Relaxed surfaces of LiNa7 (P4/nmm)

Miller indices refer to the conventional cell with roughly a = 3.7 Å, c = 41.7 Å. A slab's termination, or an adsorbate's site, needn't be the most stable one. Unless it was free, the lattice is the bulk crystal's, which may come from another functional.

A (001) slab (2 Li and 14 Na atoms), relaxed in r2SCAN with the first 11 atoms held:
16
Lattice="3.7324 0 0 0 3.7324 0 0 0 53.0587" pbc="T T F"
Na 2.799 2.799 12.825
Na 0.933 0.933 15.541
Na 2.799 2.799 18.252
Na 0.933 0.933 20.961
Na 2.799 2.799 23.667
Na 0.933 0.933 26.375
Na 2.799 2.799 29.087
Na 0.933 0.933 31.802
Na 2.799 2.799 34.516
Na 0.933 0.933 37.217
Na 2.799 2.799 39.898
Na 2.799 2.799 7.502
Na 0.933 0.933 10.148
Li 0.933 0.933 42.022
Li 2.799 2.799 43.561
Na 0.933 0.933 45.662

A (001) slab (2 Li and 14 Na atoms), relaxed in r2SCAN with the first 12 atoms held:
16
Lattice="3.7324 0 0 0 3.7324 0 0 0 53.0376" pbc="T T F"
Na 0.933 0.933 12.839
Na 2.799 2.799 15.551
Na 0.933 0.933 18.259
Na 2.799 2.799 20.966
Na 0.933 0.933 23.674
Na 2.799 2.799 26.386
Na 0.933 0.933 29.101
Na 2.799 2.799 31.815
Na 0.933 0.933 34.516
Na 2.799 2.799 37.196
Li 0.933 0.933 39.312
Li 2.799 2.799 40.832
Na 0.933 0.933 7.516
Na 2.799 2.799 10.162
Na 0.933 0.933 42.968
Na 2.799 2.799 45.621

A (110) slab (8 Li and 56 Na atoms), relaxed in r2SCAN:
64
Lattice="5.2784 0 0 0 40.9188 0 0 0 22.7376" pbc="T T F"
Na 2.639 2.907 7.341
Na 0 5.664 7.316
Na 2.639 35.255 7.316
Na 0 38.011 7.341
Na 2.639 8.367 7.377
Na 0 11.036 7.433
Na 2.639 13.713 7.445
Na 0 16.408 7.44
Na 2.639 19.11 7.434
Na 0 21.809 7.434
Na 2.639 24.511 7.44
Na 0 27.206 7.445
Na 2.639 29.882 7.433
Na 0 32.552 7.377
Li 0 0.795 7.808
Li 2.639 40.123 7.808
Na 0 3.134 10.031
Na 2.639 5.7 9.967
Na 0 8.318 10.013
Na 2.639 11.003 10.042
Na 0 13.708 10.047
Na 2.639 16.414 10.041
Na 0 19.112 10.038
Na 2.639 21.807 10.038
Na 0 24.505 10.041
Na 2.639 27.21 10.047
Na 0 29.915 10.042
Na 2.639 32.601 10.013
Na 0 35.219 9.967
Na 2.639 37.785 10.031
Li 2.639 0.929 10.138
Li 0 39.989 10.138
Li 0 0.929 12.6
Li 2.639 39.989 12.6
Na 2.639 3.134 12.707
Na 2.639 8.318 12.725
Na 0 11.003 12.695
Na 2.639 13.708 12.691
Na 0 16.414 12.697
Na 2.639 19.112 12.699
Na 0 21.807 12.699
Na 2.639 24.505 12.697
Na 0 27.21 12.691
Na 2.639 29.915 12.695
Na 0 32.601 12.725
Na 0 37.785 12.707
Na 0 5.7 12.771
Na 2.639 35.219 12.771
Li 2.639 0.795 14.929
Li 0 40.123 14.929
Na 2.639 11.036 15.305
Na 0 13.713 15.293
Na 2.639 16.408 15.298
Na 0 19.11 15.303
Na 2.639 21.809 15.303
Na 0 24.511 15.298
Na 2.639 27.206 15.293
Na 0 29.882 15.305
Na 0 2.907 15.396
Na 2.639 5.664 15.422
Na 0 8.367 15.361
Na 2.639 32.552 15.361
Na 0 35.255 15.422
Na 2.639 38.011 15.396

A (111) slab (8 Li and 56 Na atoms), relaxed in r2SCAN with the first 24 atoms held:
64
Lattice="5.2784 0 0 2.6392 41.0038 0 0 0 25.1802" pbc="T T F"
Na 2.639 24.045 10.741
Na 5.278 26.751 10.916
Na 2.639 29.461 11.09
Na 5.278 32.17 11.265
Na 2.639 34.865 11.439
Na 5.278 37.54 11.611
Li 2.639 39.651 11.748
Li 2.639 0.164 11.845
Na 5.278 2.275 11.982
Na 2.639 4.95 12.154
Na 5.278 7.645 12.328
Na 2.639 10.354 12.503
Na 5.278 13.063 12.677
Na 2.639 15.769 12.852
Na 5.278 18.472 13.026
Na 2.639 21.173 13.201
Na 5.278 23.876 13.375
Na 2.639 26.582 13.549
Na 5.278 29.291 13.724
Na 2.639 32 13.899
Na 5.278 34.695 14.073
Na 2.639 37.37 14.245
Li 5.278 39.481 14.381
Li 2.639 40.998 14.479
Na 5.278 13.539 7.524
Na 2.639 16.199 7.678
Na 5.278 18.846 7.821
Na 2.639 21.523 7.977
Na 5.278 24.215 8.151
Na 2.639 26.916 8.332
Na 5.278 29.618 8.506
Na 2.639 32.32 8.676
Na 5.278 35.027 8.822
Na 2.639 37.709 8.913
Na 2.639 2.449 9.274
Li 5.278 39.79 9.296
Li 5.278 0.337 9.396
Na 5.278 5.122 9.534
Na 2.639 7.826 9.719
Na 5.278 10.518 9.861
Na 2.639 13.208 10.032
Na 5.278 15.953 10.237
Na 2.639 18.672 10.413
Na 5.278 21.355 10.568
Na 2.639 2.168 14.627
Na 5.278 4.774 14.813
Na 2.639 7.462 14.96
Na 5.278 10.203 15.147
Na 2.639 12.899 15.319
Na 5.278 15.592 15.46
Na 2.639 18.298 15.614
Na 5.278 21.003 15.796
Na 2.639 23.714 15.959
Na 5.278 26.425 16.133
Na 2.639 29.134 16.306
Na 5.278 31.833 16.488
Na 2.639 34.533 16.691
Li 2.639 39.313 16.828
Na 5.278 37.203 16.938
Li 5.278 40.875 16.911
Na 5.278 1.931 17.317
Na 2.639 4.596 17.436
Na 5.278 7.244 17.533
Na 2.639 9.894 17.658
